Relaxed structures: F-43m CuCl(110) on Pnma ScAlO3(001)

2 cells of CuCl(110) on 1 of ScAlO3(001), with [001] along [100]; the film is strained by −2.0% and −4.7% in the plane and +4.0% along its normal. The learned potential PET-MAD placed the film on the substrate, for up to three pairs of terminations. DFT then relaxed up to 6 Å on each side of the interface, with the rest of the substrate held and the rest of the film rigid, and the same atoms of each slab alone.

The interface (16 Al, 24 Cl, 24 Cu, 48 O and 16 Sc atoms), relaxed in r2SCAN+rVV10:
128
Lattice="5.2235 0 0 0 7.1831 0 0 0 56" pbc="T T F"
O 0.851 3.776 6.869
O 0.848 7 6.869
O 2.441 1.795 7.172
Sc 5.11 5.388 7.547
Sc 0.343 1.795 7.601
Al 2.489 0.04 7.721
Al 2.489 3.551 7.721
O 2.974 5.387 7.739
O 4.157 0.437 8.613
O 4.158 3.155 8.612
O 1.626 0.362 9.302
O 1.629 3.233 9.304
O 0.247 5.387 9.543
Sc 2.985 1.796 10.008
Al 5.206 0.008 10.131
Al 5.206 3.584 10.131
Sc 2.223 5.386 10.313
O 4.99 1.796 10.737
O 3.639 4.054 11.1
O 3.639 6.722 11.099
O 1.016 4.051 11.676
O 1.015 6.725 11.676
O 2.387 1.796 12.026
Sc 4.859 5.387 12.508
Al 2.612 0 12.612
Al 2.612 3.592 12.612
Sc 0.365 1.796 12.716
O 2.837 5.387 13.197
O 4.206 0.435 13.553
O 4.206 3.157 13.553
O 1.594 0.435 14.133
O 1.594 3.157 14.133
O 0.225 5.387 14.489
Sc 2.977 1.796 14.971
Al 0 0 15.074
Al 0 3.592 15.074
Sc 2.247 5.387 15.178
O 4.999 1.796 15.659
O 3.63 4.026 16.015
O 3.63 6.748 16.015
O 1.018 4.026 16.596
O 1.018 6.748 16.596
O 2.387 1.796 16.952
Sc 4.859 5.387 17.433
Al 2.612 0 17.537
Al 2.612 3.592 17.537
Sc 0.365 1.796 17.641
O 2.837 5.387 18.122
O 4.206 0.435 18.478
O 4.206 3.157 18.478
O 1.594 0.435 19.059
O 1.594 3.157 19.059
O 0.225 5.387 19.415
Sc 2.977 1.796 19.896
Al 0 0 20
Al 0 3.592 20
Sc 2.247 5.387 20.104
O 4.999 1.796 20.585
O 3.618 4.032 20.917
O 3.617 6.743 20.916
O 1.03 4.031 21.534
O 1.031 6.744 21.533
O 2.369 1.796 21.896
Sc 4.853 5.388 22.349
Al 2.617 0.017 22.481
Sc 0.367 1.796 22.537
Al 2.617 3.576 22.481
O 2.853 5.388 23.046
O 4.269 0.361 23.252
O 4.267 3.23 23.257
O 1.593 0.429 24.096
O 1.596 3.167 24.1
O 0.293 5.388 24.492
Al 5.113 0.028 24.799
Al 5.114 3.563 24.8
Sc 2.377 5.389 25.02
Sc 2.844 1.796 25.241
O 4.935 1.796 25.444
O 3.587 3.899 25.725
O 3.578 6.886 25.713
Cl 1.449 5.445 27.435
Cl 1.925 1.853 27.54
Cu 4.879 1.761 27.633
Cu 3.763 4.031 27.605
Cu 3.69 6.731 27.613
Cu 0.067 5.469 29.326
Cl 4.318 0.274 29.554
Cl 4.329 3.486 29.601
Cl 1.563 1.88 31.125
Cl 1.706 5.472 31.141
Cu 2.884 3.578 31.693
Cu 2.836 0.185 31.762
Cl 4.494 0.079 33.23
Cu 0.727 1.874 33.228
Cl 4.494 3.67 33.23
Cu 0.727 5.466 33.228
Cu 3.339 0.079 35.189
Cl 1.882 1.874 35.191
Cu 3.339 3.67 35.189
Cl 1.882 5.466 35.191
Cu 0.727 1.874 37.149
Cu 0.727 5.466 37.149
Cl 4.494 0.079 37.151
Cl 4.494 3.67 37.151
Cu 3.339 0.079 39.11
Cl 1.882 1.874 39.112
Cu 3.339 3.67 39.11
Cl 1.882 5.466 39.112
Cl 4.494 0.079 41.072
Cu 0.727 1.874 41.07
Cl 4.494 3.67 41.072
Cu 0.727 5.466 41.07
Cu 3.339 0.079 43.031
Cl 1.882 1.874 43.033
Cu 3.339 3.67 43.031
Cl 1.882 5.466 43.033
Cl 4.73 0.08 44.791
Cl 4.73 3.671 44.791
Cu 0.808 1.868 45.389
Cu 0.808 5.46 45.389
Cl 2.47 1.899 46.852
Cl 2.47 5.491 46.852
Cu 4.164 0.104 46.975
Cu 4.164 3.695 46.975
Cu 0.53 1.889 47.975
Cu 0.53 5.481 47.975
Cl 4.889 0.096 49.085
Cl 4.889 3.688 49.085

The strained slab of F-43m CuCl(110) alone (24 Cl and 24 Cu atoms), relaxed in r2SCAN+rVV10:
48
Lattice="5.2235 0 0 0 7.1831 0 0 0 35.84" pbc="T T F"
Cl 2.122 1.893 6.957
Cl 2.122 5.484 6.957
Cu 2.996 0.097 8.072
Cu 2.996 3.689 8.071
Cu 1.443 1.895 9.082
Cu 1.443 5.487 9.082
Cl 4.936 0.097 9.181
Cl 4.936 3.689 9.181
Cu 3.274 0.083 10.662
Cu 3.274 3.675 10.662
Cl 1.948 1.882 11.267
Cl 1.948 5.474 11.267
Cl 4.319 0.087 13.024
Cu 0.552 1.883 13.022
Cl 4.319 3.679 13.024
Cu 0.552 5.475 13.022
Cu 3.164 0.088 14.983
Cl 1.707 1.883 14.985
Cu 3.164 3.679 14.983
Cl 1.707 5.475 14.985
Cl 4.319 0.087 16.945
Cu 0.552 1.883 16.943
Cl 4.319 3.679 16.945
Cu 0.552 5.475 16.943
Cu 3.164 0.088 18.904
Cl 1.707 1.883 18.906
Cu 3.164 3.679 18.904
Cl 1.707 5.475 18.906
Cl 4.319 0.087 20.866
Cu 0.552 1.883 20.864
Cl 4.319 3.679 20.866
Cu 0.552 5.475 20.864
Cu 3.164 0.088 22.825
Cl 1.707 1.883 22.827
Cu 3.164 3.679 22.825
Cl 1.707 5.475 22.827
Cl 4.556 0.089 24.585
Cl 4.556 3.68 24.585
Cu 0.633 1.877 25.183
Cu 0.633 5.469 25.183
Cl 2.295 1.908 26.646
Cl 2.295 5.5 26.646
Cu 3.989 0.113 26.769
Cu 3.989 3.704 26.769
Cu 0.356 1.898 27.769
Cu 0.356 5.49 27.769
Cl 4.714 0.105 28.879
Cl 4.714 3.697 28.879
